Tetragonal Fr5AuBr4 from first principles

The starting structure is a guess, made by putting other elements into another crystal's structure, with its cell estimated from like compounds, by learned potentials and a fit to DFT's volumes.

How was it computed?
We optimised the atoms and lattice with plane-wave HSE06 in our DFT code, keeping the symmetry. For comparison we relaxed it with r2SCAN (our DFT code) and the machine-learned potential PET-MAD-S 1.6.

Computing times, on virtual CPUs of a shared Intel Xeon server
Method | k-points | One run
HSE06 (our DFT code) | 5×5×5 | 52 s on 16 CPUs
HSE06 (VASP) | 3×3×3 | not given
r2SCAN (our DFT code) | 5×5×5 | 1.7 min on 2 CPUs
HISS (our DFT code) | 3×3×3 | 78 s on 4 CPUs
PET-MAD-S 1.6 | n/a | under 1 s on 1 CPU
One run is the wall time to compute the 10-atom cell from scratch, at fixed geometry with those k-points, plus any analysis of its bands, orbitals and charges, which differs between methods. Semilocal runs correct the energies, forces and stresses of HSE06 (VASP) and HISS (our DFT code) for a coarse k-mesh, and a single run's time leaves them out.

The formation energy's elemental references include the Br2 molecule.

Where are the atoms?
{"space_group": "I4/mmm (No. 139)", "abc_angstrom": [5.307, 5.307, 37.535], "angles": [90, 90, 90], "sites": [["Br", "4e", 0, 0, 0.1], ["Br", "4e", 0, 0, 0.2999], ["Au", "2b", 0, 0, 0.5], ["Fr", "2a", 0, 0, 0], ["Fr", "4e", 0, 0, 0.2], ["Fr", "4e", 0, 0, 0.3997]]}

What does the calculation predict?
Band gap (eV): HSE06 gives 3.01, r2SCAN gives 2.82
Formation energy (eV/atom): HSE06 gives −1.550, r2SCAN gives −1.683, PET-MAD-S 1.6 gives −1.610
Volume per atom (Å³): HSE06 gives 52.86, r2SCAN gives 51.73, PET-MAD-S 1.6 gives 49.69
Harmonic-mean electron mass (m_e): r2SCAN gives 0.447
Harmonic-mean hole mass (m_e): r2SCAN gives 0.79
Highest TO phonon at Γ (cm⁻¹): PET-MAD-S 1.6 gives 62

In HSE06 the gap is direct.

What is known of its stability?
At 0 K, PBEsol in our DFT code finds no imaginary vibration at the zone centre, though PET-MAD-S 1.6 finds a vibration that is very soft or unstable.